Relaxed structures: amorphous Sn77Ga12Si11 oxide

A learned potential made each cell by melting and quenching, and DFT then relaxed it at 0 K.

A cell of the glass, with its volume free (Ga4O66Si4Sn26), relaxed in r2SCAN+rVV10:
100
Lattice="10.8315 0 0 0 10.8315 0 0 0 10.8315" pbc="T T T"
O 4.52 4.766 0.146
O 6.006 10.17 0.082
Sn 10.655 4.736 0.161
O 9.669 6.546 0.241
O 9.05 1.729 0.69
Sn 4.623 8.891 0.735
Sn 1.672 10.131 0.711
O 1.601 5.661 0.753
Si 8.031 6.017 0.92
O 6.27 3.039 0.975
Sn 5.093 1.109 1.164
O 8.727 4.525 1.176
O 3.623 7.263 1.218
Sn 10.052 8.175 1.444
O 0.376 3.403 1.515
O 3.685 2.516 1.629
O 1.227 8.434 1.689
O 3.787 10.481 1.723
O 8.149 7.389 1.85
O 6.501 5.738 1.951
Sn 1.739 2.142 2.057
Sn 8.163 2.651 2.089
O 9.238 9.845 2.111
Sn 5.107 4.253 2.21
O 1.135 0.32 2.334
O 6.716 0.894 2.402
Sn 1.969 6.661 2.527
O 5.809 8.766 2.525
O 3.421 5.271 2.81
O 10.698 6.686 2.811
Sn 7.511 9.969 2.994
Ga 6.715 7.174 3.134
O 7.133 3.632 3.447
O 9.22 2.499 3.928
O 4.747 3.423 3.964
O 2.55 7.995 4.049
O 1.795 2.599 4.089
O 7.769 8.287 4.269
O 1.495 5.51 4.369
O 5.394 6.785 4.443
Sn 3.01 4.168 4.502
O 8.103 10.776 4.745
Si 8.057 3.68 4.811
O 8.879 5.091 4.781
Sn 10.486 6.162 4.762
Sn 4.326 8.458 4.918
O 0.536 0.209 5.203
O 10.478 8.099 5.268
Sn 1.29 9.177 5.257
O 5.771 9.782 5.407
Sn 9.516 1.132 5.501
O 3.138 10.026 5.479
O 3.782 1.766 5.822
O 6.714 4.258 5.863
Sn 1.843 1.597 6.012
O 8.234 2.584 6.12
O 3.995 5.048 6.109
Sn 7.692 9.189 6.129
Ga 4.696 0.295 6.304
Sn 5.782 5.973 6.272
O 10.814 2.416 6.503
O 2.159 3.654 6.696
O 10.809 5.733 6.769
O 7.318 7.234 6.774
O 4.368 7.665 6.807
O 9.199 10.38 6.942
Ga 6.616 2.825 7.119
O 6.261 1.003 7.158
O 1.573 8.573 7.189
Si 3.514 4.23 7.463
Sn 0.258 3.977 7.834
O 1.914 0.691 7.865
O 4.736 3.249 7.936
O 4.45 10.286 7.989
O 5.905 5.525 8.241
Sn 0.411 7.184 8.197
O 7.048 9.203 8.311
O 9.539 8.117 8.45
Sn 3.356 8.692 8.365
O 3.131 5.227 8.62
Sn 6.691 7.27 8.818
O 7.265 3.023 8.896
Sn 6.099 0.105 9.014
Sn 9.561 10.061 8.964
O 10.486 1.05 9.089
O 1.47 3.023 9.106
Si 1.279 1.429 9.167
O 0.53 5.482 9.199
O 8.049 0.464 9.4
O 9.721 3.709 9.376
O 2.065 7.502 9.365
O 4.836 7.719 9.672
Ga 8.849 2.132 9.763
Sn 5.62 3.634 9.794
O 5.089 1.613 10.014
O 3.135 9.594 10.247
O 7.237 6.195 10.349
Sn 3.152 6.127 10.383
O 10.683 9.453 10.582
O 1.811 1.097 10.665

A cell of the glass, with its volume free (Ga4O64Si3Sn26), relaxed in r2SCAN+rVV10:
97
Lattice="10.6877 0 0 0 10.6877 0 0 0 10.6877" pbc="T T T"
O 1.813 8.97 0.166
O 7.864 5.157 0.287
O 9.965 6.922 0.295
Sn 10.503 8.81 0.301
Si 5.352 9.982 0.323
O 4.54 0.786 0.501
O 5.318 4.623 0.652
O 2.875 6.289 0.692
Sn 7.04 3.617 1.302
O 2.894 3.328 1.371
O 0.58 4.977 1.362
Sn 8.222 6.794 1.41
O 6.201 6.982 1.511
O 8.818 8.664 1.632
O 6.365 9.965 1.572
O 9.001 3.138 1.744
Sn 10.344 1.524 1.784
O 0.08 10.167 1.888
O 2.229 0.708 2.129
Sn 2.111 9.457 2.188
Sn 3.794 1.848 2.265
O 5.911 2.233 2.264
Sn 2.011 6.075 2.467
O 1.026 7.794 2.496
O 8.674 0.686 2.662
O 3.926 8.824 2.679
Sn 10.236 4.271 2.994
O 9.065 5.955 3.06
Sn 6.664 0.519 3.157
O 0.469 2.518 3.204
O 6.812 4.438 3.208
Sn 5.131 7.285 3.199
Sn 9.309 9.579 3.307
O 3.735 5.958 3.462
O 4.688 0.523 3.635
O 3.898 3.148 3.941
O 1.295 4.959 3.966
O 6.929 7.103 4.087
Ga 5.73 3.28 4.242
O 7.53 9.676 4.223
O 2.025 9.722 4.32
Ga 3.922 9.81 4.537
O 6.858 1.851 4.75
O 9.355 4.062 4.84
Sn 7.784 5.388 4.782
O 10.268 8.994 4.845
O 4.983 8.371 4.991
Sn 2.53 3.953 5.278
Si 1.064 9.091 5.482
O 1.41 2.177 5.592
O 6.13 4.428 5.688
Sn 6.915 8.476 5.774
O 1.505 7.603 5.887
O 9.469 1.107 5.98
Sn 10.346 3.02 6.328
O 7.994 6.649 6.308
O 3.609 10.359 6.274
O 3.664 5.427 6.459
O 6.297 10.382 6.547
O 3.665 2.853 6.595
Sn 7.503 1.41 6.665
O 1.1 4.597 6.697
O 0.975 10.125 6.799
O 8.657 8.933 6.949
Sn 2.534 1.192 7.037
O 8.547 3.294 7.228
Sn 2.268 6.544 7.324
Sn 5.067 4.173 7.423
O 6.125 7.979 7.627
Sn 9.823 10.442 7.632
O 6.043 2.34 7.657
Sn 4.816 9.584 7.831
O 0.71 1.842 8.111
Sn 8.276 7.403 8.217
O 3.238 8.244 8.17
O 8.396 0.813 8.413
O 6.555 5.07 8.549
O 3.74 0.604 8.576
O 9.299 5.705 8.616
Ga 8.108 3.978 8.924
O 1.409 6.623 9.115
O 9.908 9.051 9.15
O 4.216 3.313 9.153
O 4.126 6.022 9.293
Sn 5.377 1.681 9.454
O 5.991 10.379 9.496
Si 0.502 2.582 9.565
O 9.839 3.511 9.696
O 1.555 3.866 9.698
Sn 0.073 5.378 10.027
O 7.41 7.56 10.016
Ga 2.999 7.695 10.004
O 7.049 2.69 10.165
Sn 5.933 6.214 10.207
O 0.39 1.402 10.647
Sn 3.418 4.463 10.58
O 4.558 8.617 10.63
